Relaxed surfaces of CoTa4C2 (P-3m1)

Miller indices refer to the conventional cell with roughly a = 3.1 Å, c = 10.9 Å. A slab's termination, or an adsorbate's site, needn't be the most stable one. Unless it was free, the lattice is the bulk crystal's, which may come from another functional.

A (0001) slab (4 C, 2 Co and 8 Ta atoms, net moment 0.1 μB), relaxed in RPBE with the first 7 atoms held:
14
Lattice="3.1071 0 0 -1.5536 2.6908 0 0 0 36.193" pbc="T T F"
Co 0 0 6.35
Ta 0 1.794 8.234
C 0 0 9.557
Ta 1.554 0.897 10.788
Ta 0 1.794 13.287
C 0 0 14.523
Ta 1.554 0.897 15.818
Co 0 0 17.872
Ta 0 1.794 19.926
C 0 0 21.219
Ta 1.554 0.897 22.453
Ta 0 1.794 24.959
C 0 0 26.218
Ta 1.554 0.897 27.45

A (0001) slab with O added as an adsorbate (16 C, 8 Co, 1 O and 32 Ta atoms, net moment 0.1 μB), relaxed in RPBE with the first 28 atoms held:
57
Lattice="6.2142 0 0 -3.1071 5.3817 0 0 0 36.193" pbc="T T F"
Co 0 0 6.35
Co 3.107 0 6.35
Co -1.554 2.691 6.35
Co 1.554 2.691 6.35
Ta 0 1.794 8.234
Ta 3.107 1.794 8.234
Ta -1.554 4.485 8.234
Ta 1.554 4.485 8.234
C 0 0 9.557
C 3.107 0 9.557
C -1.554 2.691 9.557
C 1.554 2.691 9.557
Ta 1.554 0.897 10.788
Ta 4.661 0.897 10.788
Ta 0 3.588 10.788
Ta 3.107 3.588 10.788
Ta 0 1.794 13.287
Ta 3.107 1.794 13.287
Ta -1.554 4.485 13.287
Ta 1.554 4.485 13.287
C 0 0 14.523
C 3.107 0 14.523
C -1.554 2.691 14.523
C 1.554 2.691 14.523
Ta 1.554 0.897 15.818
Ta 4.661 0.897 15.818
Ta 0 3.588 15.818
Ta 3.107 3.588 15.818
Co 3.107 0 17.867
Co 1.559 2.694 17.867
Co 4.656 2.694 17.867
Co 3.107 5.376 17.867
Ta 0 1.794 19.92
Ta 3.107 1.793 19.923
Ta -1.553 4.485 19.923
Ta 1.553 4.485 19.923
C 0 0.001 21.213
C 3.107 0 21.216
C -1.552 2.69 21.213
C 1.552 2.69 21.213
Ta 1.553 0.897 22.447
Ta 4.661 0.897 22.447
Ta 0 3.588 22.447
Ta 3.107 3.588 22.444
Ta 3.107 1.787 24.948
Ta -1.547 4.488 24.948
Ta 1.547 4.488 24.948
Ta 0 1.794 24.958
C 0 0.004 26.21
C 3.107 0 26.176
C -1.55 2.689 26.21
C 1.55 2.689 26.21
Ta 3.107 3.588 27.378
Ta 1.548 0.9 27.472
Ta 4.667 0.9 27.472
Ta 0 3.581 27.472
O 0 1.794 28.616

A (0001) slab with O added as an adsorbate (16 C, 8 Co, 1 O and 32 Ta atoms, net moment 0.3 μB), relaxed in RPBE with the first 28 atoms held:
57
Lattice="6.2142 0 0 -3.1071 5.3817 0 0 0 36.193" pbc="T T F"
Co 0 0 6.35
Co 3.107 0 6.35
Co -1.554 2.691 6.35
Co 1.554 2.691 6.35
Ta 0 1.794 8.234
Ta 3.107 1.794 8.234
Ta -1.554 4.485 8.234
Ta 1.554 4.485 8.234
C 0 0 9.557
C 3.107 0 9.557
C -1.554 2.691 9.557
C 1.554 2.691 9.557
Ta 1.554 0.897 10.788
Ta 4.661 0.897 10.788
Ta 0 3.588 10.788
Ta 3.107 3.588 10.788
Ta 0 1.794 13.287
Ta 3.107 1.794 13.287
Ta -1.554 4.485 13.287
Ta 1.554 4.485 13.287
C 0 0 14.523
C 3.107 0 14.523
C -1.554 2.691 14.523
C 1.554 2.691 14.523
Ta 1.554 0.897 15.818
Ta 4.661 0.897 15.818
Ta 0 3.588 15.818
Ta 3.107 3.588 15.818
Co 0 0 17.868
Co -1.552 2.692 17.868
Co 1.552 2.692 17.868
Co 0 5.38 17.868
Ta 0 1.794 19.925
Ta 3.107 1.794 19.922
Ta -1.553 4.485 19.925
Ta 1.553 4.485 19.925
C 0 0 21.22
C 3.107 0.001 21.218
C 1.554 2.69 21.218
C 4.66 2.69 21.218
Ta 1.554 0.897 22.456
Ta 4.661 0.897 22.456
Ta 0 3.588 22.453
Ta 3.107 3.588 22.456
Ta 0 1.806 24.944
Ta -1.543 4.479 24.944
Ta 1.543 4.479 24.944
Ta 3.107 1.794 24.972
C 0 0 26.124
C 3.107 0 26.221
C -1.553 2.691 26.221
C 1.553 2.691 26.221
Ta 0 3.588 27.417
Ta 1.512 0.873 27.484
Ta 4.703 0.873 27.484
Ta 3.107 3.636 27.484
O 0 0 28.688
